Relaxed structures: P21/c HfO2(10-1) on P-3m1 La2O2Se(01-11)

2 cells of HfO2(10-1) on 2 of La2O2Se(01-11), with [1-11] along [2-1-10]; the film is strained by −2.6% and −3.8% in the plane and +3.9% along its normal. The learned potential PET-MAD placed the film on the substrate, for up to three pairs of terminations. DFT then relaxed up to 6 Å on each side of the interface, with the rest of the substrate held and the rest of the film rigid, and the same atoms of each slab alone.

The interface (40 Hf, 24 La, 104 O and 12 Se atoms), relaxed in r2SCAN+rVV10:
180
Lattice="-8.148 0 0 2.037 -7.9754 0 0 0 53.76" pbc="T T F"
O -6.114 -4.675 7.437
O -2.04 -4.675 7.437
Se -4.076 -0.221 7.922
Se -0.002 -0.221 7.922
La -4.08 -5.737 7.962
La -0.006 -5.737 7.962
La -6.113 -2.572 8.348
La -2.039 -2.572 8.348
O -4.074 -3.591 9.115
O -0.001 -3.591 9.115
O -4.076 -6.259 10.305
O -0.002 -6.259 10.305
La -6.115 -7.34 11.058
La -2.041 -7.34 11.058
Se -6.113 -1.725 11.252
Se -2.039 -1.725 11.252
La -4.075 -4.112 11.42
La -0.001 -4.112 11.42
O -6.111 -5.186 12.143
O -2.037 -5.186 12.143
O -6.111 -7.814 13.47
O -2.037 -7.814 13.47
La -6.111 -0.924 14.245
La -2.037 -0.924 14.245
Se -4.074 -3.293 14.388
Se 0 -3.293 14.388
La -6.111 -5.662 14.531
La -2.037 -5.662 14.531
O -4.074 -6.747 15.307
O 0 -6.747 15.307
O -6.111 -1.4 16.634
O -2.037 -1.4 16.634
La -4.074 -2.485 17.41
La 0 -2.485 17.41
Se -6.111 -4.854 17.553
Se -2.037 -4.854 17.553
La -4.074 -7.222 17.696
La 0 -7.222 17.696
O -4.074 -0.333 18.471
O 0 -0.333 18.471
O -4.075 -2.968 19.78
O 0 -2.962 19.802
La -6.125 -4.039 20.547
La -2.021 -4.055 20.579
Se -4.081 -6.415 20.657
Se 0.006 -6.403 20.786
La -4.059 -0.789 20.832
La -0.019 -0.802 20.886
O -6.069 -1.866 21.627
O -2.074 -1.896 21.586
O -6.147 -4.505 22.912
O -1.989 -4.554 23.01
La -4.141 -5.668 23.605
La 0.091 -5.56 23.916
Se -0.068 -0.056 23.902
Se -2.025 -7.857 23.966
La -2.108 -2.422 24.018
La -5.999 -2.311 23.963
O 0.13 -3.301 24.681
O -4.254 -3.623 24.946
O -4.366 -6.16 25.831
O -1.658 -2.153 26.182
Hf -2.689 -6.825 26.738
O -6.877 -4.751 26.686
Hf 0.272 -2.787 26.695
O -0.574 -6.566 26.843
Hf -4.865 -4.386 26.852
O -5.844 -2.461 26.86
O -3.929 -0.757 26.913
Hf -1.966 -0.541 27.3
O -2.901 -4.915 27.448
O 0.08 -0.879 27.502
O -3.694 -7.631 28.205
O -0.603 -3.715 28.173
Hf 0.421 -5.492 28.488
Hf -4.789 -1.538 28.582
O -5.646 -5.849 28.709
O -2.588 -1.861 28.809
O -4.48 -3.585 28.929
O 0.592 -7.525 29.111
Hf -5.442 -7.877 29.211
Hf -2.371 -3.945 29.188
O -1.394 -5.717 29.601
O -6.538 -1.713 29.634
O 0.995 -4.343 30.118
O -4.111 -0.368 30.145
Hf -5.257 -4.898 30.633
Hf -2.186 -0.913 30.699
O -4.364 -6.867 30.815
O -1.302 -2.902 30.814
O -3.195 -4.624 31.06
O -0.135 -0.649 31.109
Hf -2.311 -6.622 31.207
Hf -7.417 -2.643 31.235
O -0.446 -7.233 31.836
O -5.539 -3.245 31.836
O -6.248 -5.877 32.129
O -3.192 -1.889 32.129
Hf -5.184 -7.569 32.706
Hf -2.129 -3.581 32.706
O -3.06 -7.932 32.855
O -0.005 -3.944 32.855
O -1.872 -5.632 33.157
O -6.965 -1.644 33.157
Hf 0.251 -5.995 33.308
Hf -4.841 -2.008 33.308
O 1.314 -7.688 33.883
O -3.778 -3.701 33.883
O -4.486 -6.332 34.178
O -1.43 -2.344 34.178
Hf -2.603 -6.959 34.761
Hf 0.453 -2.971 34.761
O -6.809 -4.956 34.902
O -3.754 -0.968 34.902
O -0.567 -6.696 35.212
O -5.66 -2.708 35.212
Hf -4.774 -4.691 35.355
Hf -1.719 -0.704 35.355
O -2.891 -5.319 35.939
O 0.165 -1.331 35.939
O -3.6 -7.95 36.232
O -0.544 -3.963 36.232
Hf 0.52 -5.655 36.808
Hf -4.573 -1.667 36.808
O -5.505 -6.018 36.957
O -2.449 -2.03 36.957
O 0.776 -7.705 37.26
O -4.316 -3.718 37.26
Hf -2.193 -4.081 37.411
Hf -7.286 -0.094 37.411
O -1.13 -5.774 37.986
O -6.222 -1.787 37.986
O -6.93 -4.418 38.28
O -3.875 -0.43 38.28
Hf -5.047 -5.045 38.864
Hf -1.991 -1.057 38.864
O -4.161 -7.029 39.005
O -1.106 -3.042 39.005
O -3.011 -4.782 39.315
O 0.044 -0.794 39.315
Hf -2.126 -6.765 39.458
Hf -7.219 -2.777 39.458
O -0.243 -7.392 40.041
O -5.335 -3.404 40.041
O -6.044 -6.036 40.334
O -2.989 -2.048 40.334
Hf -5.014 -7.723 40.945
Hf -1.959 -3.736 40.945
O 0.175 -4.08 41.068
O -4.918 -0.092 41.068
O -1.664 -5.793 41.364
O -6.756 -1.805 41.364
Hf 0.46 -6.16 41.522
Hf -4.633 -2.173 41.522
O 1.432 -7.879 42.07
O -3.661 -3.892 42.07
O -4.345 -6.57 42.525
O -1.289 -2.582 42.525
Hf -2.406 -7.102 42.938
Hf 0.649 -3.114 42.938
O -6.651 -5.079 43.098
O -3.595 -1.092 43.098
O -0.373 -6.818 43.505
O -5.465 -2.83 43.505
Hf -4.625 -4.857 43.699
Hf -1.57 -0.869 43.699
O -2.59 -5.322 44.01
O -7.683 -1.334 44.01
O -3.195 -7.889 44.625
O -0.14 -3.901 44.625
Hf 0.632 -5.873 45.051
Hf -4.46 -1.885 45.051
O -5.432 -6.062 45.238
O -2.377 -2.074 45.238
Hf -1.981 -4.149 45.441
Hf -7.073 -0.161 45.441
O 1.008 -7.846 45.473
O -4.084 -3.858 45.473
O -0.862 -5.517 46.361
O -5.954 -1.529 46.361

The strained slab of P21/c HfO2(10-1) alone (40 Hf and 80 O atoms), relaxed in r2SCAN+rVV10:
120
Lattice="-8.148 0 0 2.037 -7.9754 0 0 0 33.6" pbc="T T F"
O -4.32 -5.99 6.522
O -1.264 -2.002 6.522
Hf -2.724 -6.75 7.436
O 1.134 -4.732 7.418
Hf 0.332 -2.762 7.437
O -3.958 -0.744 7.417
O -0.616 -6.626 7.639
O -5.708 -2.638 7.639
Hf -5.016 -4.622 7.828
Hf -1.96 -0.634 7.828
O -2.937 -4.919 8.284
O 0.118 -0.931 8.283
O -3.691 -7.633 8.879
O -0.636 -3.646 8.879
Hf 0.319 -5.526 9.18
Hf -4.774 -1.538 9.18
O -5.674 -5.843 9.379
O -2.618 -1.855 9.379
O 0.61 -7.558 9.783
O -4.483 -3.57 9.784
Hf -5.441 -7.896 9.951
Hf -2.386 -3.908 9.951
O -1.397 -5.677 10.357
O -6.49 -1.69 10.357
O 0.994 -4.333 10.812
O -4.098 -0.346 10.812
Hf -5.264 -4.865 11.371
Hf -2.209 -0.877 11.371
O -4.374 -6.845 11.513
O -1.318 -2.858 11.513
O -3.193 -4.626 11.82
O -0.137 -0.639 11.82
Hf -2.324 -6.622 11.929
Hf -7.417 -2.634 11.929
O -0.453 -7.222 12.551
O -5.545 -3.234 12.551
O -6.255 -5.866 12.844
O -3.199 -1.878 12.844
Hf -5.191 -7.558 13.42
Hf -2.135 -3.57 13.42
O -3.067 -7.921 13.569
O -0.011 -3.934 13.569
O -1.879 -5.621 13.871
O -6.971 -1.633 13.871
Hf 0.244 -5.985 14.023
Hf -4.848 -1.997 14.023
O 1.308 -7.678 14.597
O -3.785 -3.69 14.597
O -4.493 -6.321 14.892
O -1.437 -2.333 14.892
Hf -2.609 -6.948 15.476
Hf 0.446 -2.96 15.476
O -6.816 -4.945 15.617
O -3.76 -0.957 15.617
O -0.574 -6.685 15.927
O -5.666 -2.697 15.927
Hf -4.781 -4.68 16.07
Hf -1.725 -0.693 16.07
O -2.897 -5.308 16.653
O 0.158 -1.32 16.653
O -3.607 -7.939 16.946
O -0.551 -3.952 16.946
Hf 0.513 -5.644 17.523
Hf -4.58 -1.656 17.523
O -5.511 -6.007 17.672
O -2.456 -2.019 17.672
O 0.769 -7.694 17.974
O -4.323 -3.707 17.974
Hf -2.2 -4.071 18.125
Hf -7.293 -0.083 18.125
O -1.137 -5.763 18.7
O -6.229 -1.776 18.7
O -6.937 -4.407 18.995
O -3.882 -0.419 18.995
Hf -5.054 -5.034 19.578
Hf -1.998 -1.046 19.578
O -4.168 -7.018 19.719
O -1.112 -3.031 19.719
O -3.018 -4.771 20.029
O 0.037 -0.783 20.029
Hf -2.133 -6.754 20.172
Hf -7.225 -2.766 20.172
O -0.249 -7.381 20.756
O -5.342 -3.393 20.756
O -6.051 -6.025 21.049
O -2.995 -2.038 21.049
Hf -5.021 -7.712 21.66
Hf -1.966 -3.725 21.66
O 0.168 -4.069 21.783
O -4.924 -0.081 21.783
O -1.671 -5.782 22.078
O -6.763 -1.794 22.078
Hf 0.453 -6.149 22.236
Hf -4.639 -2.162 22.236
O 1.425 -7.868 22.785
O -3.667 -3.881 22.785
O -4.351 -6.559 23.24
O -1.296 -2.571 23.24
Hf -2.413 -7.091 23.652
Hf 0.643 -3.103 23.652
O -6.658 -5.069 23.812
O -3.602 -1.081 23.812
O -0.38 -6.807 24.219
O -5.472 -2.819 24.219
Hf -4.632 -4.846 24.413
Hf -1.576 -0.858 24.413
O -2.597 -5.311 24.725
O -7.689 -1.323 24.725
O -3.202 -7.878 25.339
O -0.147 -3.89 25.339
Hf 0.626 -5.862 25.766
Hf -4.467 -1.874 25.766
O -5.439 -6.051 25.952
O -2.384 -2.063 25.952
O 1.002 -7.835 26.188
Hf -1.987 -4.138 26.155
O -4.091 -3.848 26.188
Hf -7.08 -0.15 26.155
O -0.868 -5.506 27.076
O -5.961 -1.518 27.076
